Relaxed structures from a DFT study of these cases:
- the reaction SnH2* + F* + H2(g) → SnH3* + HF(g) at a top Sn atom (originally bonded to 5 O and 1 F) on fluorinated rutile SnO2(110), with 9.3 F per nm²
- the reaction SnH3* + F* → Sn vacancy + SnH3F(g) at a top Sn atom (originally bonded to 5 O and 1 F) on fluorinated rutile SnO2(110), with 9.3 F per nm²
- the reaction Sn* + 4 F* → Sn vacancy + SnF4(g) at a top Sn atom (originally bonded to 5 O and 1 F) on fluorinated rutile SnO2(110), with 9.3 F per nm²
- the reaction Sn* + 4 F* + 3 H2(g) → Sn vacancy + SnH3F(g) + 3 HF(g) at a top Sn atom (originally bonded to 5 O and 1 F) on fluorinated rutile SnO2(110), with 9.3 F per nm²
- the reaction SnH2* + F* + SiH4(g) → SnH3* + SiH3F(g) at a top Sn atom (originally bonded to 5 O and 1 F) on fluorinated rutile SnO2(110), with 9.3 F per nm²
- the reaction Sn* + 4 F* + 3 SiH4(g) → Sn vacancy + SnH3F(g) + 3 SiH3F(g) at a top Sn atom (originally bonded to 5 O and 1 F) on fluorinated rutile SnO2(110), with 9.3 F per nm²
- a top Sn atom (originally bonded to 5 O and 1 F) carrying 2 H (the surface has 2 F fewer) on fluorinated rutile SnO2(110), with 9.3 F per nm²
- a top Sn atom (originally bonded to 5 O and 1 F) carrying 3 H (the surface has 3 F fewer) on fluorinated rutile SnO2(110), with 9.3 F per nm²

They can include metastable forms and reference structures, such as a clean host or a free molecule. Learned potentials proposed many of the starting structures, and made any amorphous part.

A slab (21 F, 3 H, 84 O and 48 Sn atoms), relaxed in r2SCAN+rVV10 with the first 78 atoms held:
156
Lattice="11.7086 0 0 4.0184 10.9974 0 0 0 35" pbc="T T F"
F 2.622 1.834 6.001
F 5.241 3.667 6.001
F 7.865 5.499 6.001
F 10.487 7.33 6.001
F 13.108 9.16 6
F 4.019 10.996 6
F 7.162 0.92 6.77
F 9.783 2.751 6.77
F 12.404 4.586 6.769
F 3.317 6.419 6.77
F 5.939 8.251 6.77
F 8.559 10.085 6.769
Sn 11.705 0.003 7.896
Sn 2.618 1.837 7.897
Sn 5.239 3.67 7.898
Sn 7.86 5.502 7.898
Sn 10.481 7.336 7.897
Sn 13.102 9.168 7.897
O 9.626 0.187 8.003
O 4.697 1.655 8.011
O 12.247 2.02 8.004
O 7.318 3.487 8.01
O 3.159 3.853 8.006
O 9.939 5.321 8.011
O 5.781 5.686 8.006
O 12.56 7.154 8.012
O 8.402 7.519 8.005
O 3.473 8.987 8.01
O 11.023 9.352 8.005
O 6.094 10.82 8.011
Sn 5.851 0.004 8.1
Sn 8.472 1.837 8.101
Sn 11.093 3.67 8.098
Sn 13.714 5.503 8.1
Sn 4.627 7.336 8.1
Sn 7.248 9.169 8.099
O 7.161 0.921 9.353
O 9.782 2.755 9.352
O 12.402 4.587 9.352
O 3.316 6.42 9.352
O 5.937 8.254 9.352
O 8.558 10.087 9.352
O 11.704 0.006 9.982
O 2.617 1.838 9.983
O 5.239 3.671 9.983
O 7.86 5.503 9.983
O 10.481 7.336 9.983
O 13.102 9.17 9.983
Sn 1.308 0.92 11.277
Sn 3.929 2.753 11.277
Sn 6.55 4.586 11.278
Sn 9.171 6.419 11.278
Sn 11.792 8.252 11.277
Sn 14.413 10.085 11.277
O 9.217 0.772 11.363
Sn 7.162 0.921 11.416
O 5.106 1.071 11.364
O 11.839 2.604 11.364
Sn 9.783 2.753 11.415
O 7.727 2.903 11.363
O 2.751 4.437 11.364
Sn 12.404 4.586 11.414
O 10.348 4.736 11.364
O 5.373 6.27 11.362
Sn 3.317 6.42 11.415
O 12.969 6.569 11.362
O 7.994 8.103 11.363
Sn 5.938 8.252 11.415
O 3.882 8.402 11.363
O 10.614 9.936 11.362
Sn 8.559 10.085 11.415
O 6.503 10.235 11.362
O 11.706 0.004 12.594
O 2.618 1.837 12.595
O 5.239 3.671 12.595
O 7.86 5.504 12.595
O 10.482 7.336 12.595
O 13.102 9.169 12.594
O 7.165 0.909 13.39
O 9.772 2.74 13.449
O 12.42 4.593 13.453
O 3.305 6.434 13.464
O 5.917 8.259 13.455
O 8.566 10.111 13.45
Sn -0.001 0 14.636
Sn 2.621 1.852 14.636
O 7.297 3.531 14.65
Sn 7.855 5.505 14.635
O 9.664 0.145 14.678
O 4.663 1.703 14.698
Sn 8.422 1.802 14.75
O 12.273 1.989 14.69
Sn 5.255 3.67 14.666
Sn 11.093 3.669 14.72
O 3.195 3.834 14.725
O 9.923 5.35 14.685
O 5.789 5.66 14.699
Sn 10.47 7.328 14.656
O 8.422 7.492 14.663
O 3.44 9.016 14.733
Sn 7.25 9.17 14.725
Sn 13.088 9.178 14.655
O 11.038 9.293 14.693
O 6.076 10.858 14.71
Sn 5.897 0.041 14.752
Sn 13.714 5.506 14.786
O 12.528 7.185 14.752
Sn 4.623 7.34 14.793
O 7.169 0.908 16.004
O 9.775 2.722 16.002
O 8.602 10.071 16.005
O 12.388 4.557 16.073
O 3.298 6.434 16.079
O 5.961 8.279 16.076
O 11.692 0.043 16.714
O 2.635 1.847 16.712
O 7.861 5.503 16.669
O 5.325 3.663 16.779
O 10.399 7.325 16.774
O 13.026 9.238 16.761
Sn 1.338 0.915 17.958
Sn 9.828 2.637 17.973
Sn 3.977 2.725 17.997
Sn 6.55 4.708 18.047
O 5.328 6.318 18.034
O 12.924 6.576 18.037
Sn 11.756 8.217 17.979
Sn 8.578 10.145 17.98
Sn 14.398 10.136 18
O 11.867 2.542 18.121
O 2.797 4.399 18.074
O 10.309 4.619 18.119
Sn 9.101 6.354 18.089
O 3.833 8.478 18.053
O 6.524 10.282 18.091
F 7.827 3.008 18.176
Sn 12.419 4.555 18.156
Sn 3.286 6.45 18.155
O 8.042 8.175 18.159
Sn 5.934 8.283 18.172
O 4.932 1.031 18.379
O 9.408 0.801 18.482
O 10.525 9.755 18.568
F 2.518 1.912 19.325
F 5.274 3.671 19.338
O 7.805 5.525 19.322
F 13.098 9.115 19.318
F 4.169 10.93 19.323
F 10.557 7.16 19.352
H 7.239 1.372 20.146
F 12.367 4.55 20.066
F 3.254 6.47 20.061
F 5.925 8.369 20.08
Sn 10.712 10.796 20.388
H 9.045 10.593 20.759
H 11.665 9.762 21.338

A molecule (1 F, 3 H and 1 Sn atoms), relaxed in r2SCAN+rVV10:
5
pbc="F F F"
Sn 0.022 -0.113 0.064
H 0.931 -1.051 -1.028
H -1.537 -0.726 0.373
H 0.876 0.346 1.464
F -0.292 1.545 -0.872
